Relaxed crystal structures

Ba2Mn5N5 (I4/m), relaxed in r2SCAN:
{"group": "I4/m", "cell": {"a": 7.833, "c": 11.846}, "sites": [["Ba", "8h", 0.3359, 0.8164, 0], ["Mn", "4d", 0, 0.5, 0.25], ["Mn", "16i", 0.1992, 0.9013, 0.2512], ["N", "4e", 0, 0, 0.338], ["N", "16i", 0.4008, 0.8023, 0.3381]]}

BaMn4N3 (P4/mmm), relaxed in r2SCAN:
{"group": "P4/mmm", "cell": {"a": 3.575, "c": 8.339}, "sites": [["Ba", "1a", 0, 0, 0], ["Mn", "4i", 0, 0.5, 0.3422], ["N", "2h", 0.5, 0.5, 0.2189], ["N", "1b", 0, 0, 0.5]]}

Mn2WN3 (Cm), relaxed in r2SCAN:
{"group": "Cm", "cell": {"a": 5.627, "b": 9.743, "c": 5.425, "beta": 94.11}, "sites": [["Mn", "4b", 0, 0.1527, 0], ["Mn", "4b", 0.1398, 0.3303, 0.4783], ["W", "2a", 0.1455, 0, 0.5586], ["W", "2a", 0.4742, 0, 0.991], ["N", "2a", 0.1906, 0, 0.1961], ["N", "2a", 0.4977, 0, 0.6309], ["N", "4b", 0.1399, 0.3411, 0.0972], ["N", "4b", 0.4809, 0.3384, 0.6205]]}

Mn7W2N9 (C2), relaxed in r2SCAN:
{"group": "C2", "cell": {"a": 10.334, "b": 4.569, "c": 9.836, "beta": 108.08}, "sites": [["Mn", "2a", 0, 0, 0], ["Mn", "4c", 0.8396, 0.501, 0.1102], ["W", "4c", 0.6698, 0.0004, 0.2241], ["Mn", "4c", 0.5006, 0.503, 0.3399], ["Mn", "4c", 0.339, 0.9981, 0.449], ["N", "4c", 0.6696, 0.2392, 0.3798], ["N", "4c", 0.6706, 0.2367, 0.0674], ["N", "4c", 0.8264, 0.764, 0.2748], ["N", "4c", 0.5131, 0.7614, 0.1734], ["N", "2b", 0, 0.2502, 0.5]]}

Li3Mn4N4 (I-42m), relaxed in r2SCAN:
{"group": "I-42m", "cell": {"a": 4.845, "c": 9.46}, "sites": [["Li", "2b", 0, 0, 0.5], ["Li", "4d", 0, 0.5, 0.25], ["Mn", "4c", 0, 0.5, 0], ["Mn", "4e", 0, 0, 0.2212], ["N", "8i", 0.2683, 0.2683, 0.1349]]}

Mn7W2N9 (P21), relaxed in r2SCAN:
{"group": "P2_1", "cell": {"a": 5.665, "b": 5.364, "c": 15.056, "beta": 100.84}, "sites": [["Mn", "2a", 0.8338, 0.0004, 0.0009], ["W", "2a", 0.3878, 0.0031, 0.1124], ["Mn", "2a", 0.9455, 0, 0.223], ["Mn", "2a", 0.4994, -0.0082, 0.338], ["Mn", "2a", 0.0654, 0.0036, 0.4472], ["Mn", "2a", 0.5977, 0.0101, 0.5521], ["W", "2a", 0.1627, 0.004, 0.6644], ["Mn", "2a", 0.7177, -0.0019, 0.7732], ["Mn", "2a", 0.2799, -0.0028, 0.8883], ["N", "2a", 0.8181, 0.3861, 0.9923], ["N", "2a", 0.3842, 0.3526, 0.1126], ["N", "2a", 0.9381, 0.3871, 0.2308], ["N", "2a", 0.5263, 0.3784, 0.3389], ["N", "2a", 0.055, 0.3905, 0.4373], ["N", "2a", 0.6041, 0.3662, 0.5508], ["N", "2a", 0.1629, 0.3534, 0.6643], ["N", "2a", 0.7125, 0.3843, 0.7829], ["N", "2a", 0.2998, 0.3858, 0.888]]}

Mn11W3N14 (C2), relaxed in r2SCAN:
{"group": "C2", "cell": {"a": 10.321, "b": 4.569, "c": 14.653, "beta": 98.35}, "sites": [["W", "2a", 0, 0, 0], ["Mn", "4c", 0.2181, 0.5034, 0.0736], ["Mn", "4c", 0.4263, 0.997, 0.1441], ["Mn", "4c", 0.6477, 0.4952, 0.2104], ["Mn", "4c", 0.8554, 0.0006, 0.2806], ["W", "4c", 0.074, 0.4978, 0.3553], ["Mn", "4c", 0.2926, -0.0015, 0.429], ["Mn", "2b", 0, -0.0024, 0.5], ["N", "4c", 0.0671, 0.2394, 0.1003], ["N", "4c", 0.865, 0.7617, 0.0329], ["N", "4c", 0.1418, 0.7341, 0.4565], ["N", "4c", 0.0073, 0.7361, 0.2548], ["N", "4c", 0.9389, 0.2586, 0.3881], ["N", "4c", 0.209, 0.2612, 0.3227], ["N", "4c", 0.2876, 0.7486, 0.1771]]}

Mn3WN4 (I-42m), relaxed in r2SCAN:
{"group": "I-42m", "cell": {"a": 4.654, "c": 9.217}, "sites": [["W", "2a", 0, 0, 0], ["Mn", "2b", 0, 0, 0.5], ["Mn", "4d", 0, 0.5, 0.25], ["N", "8i", 0.2335, 0.2335, 0.118]]}
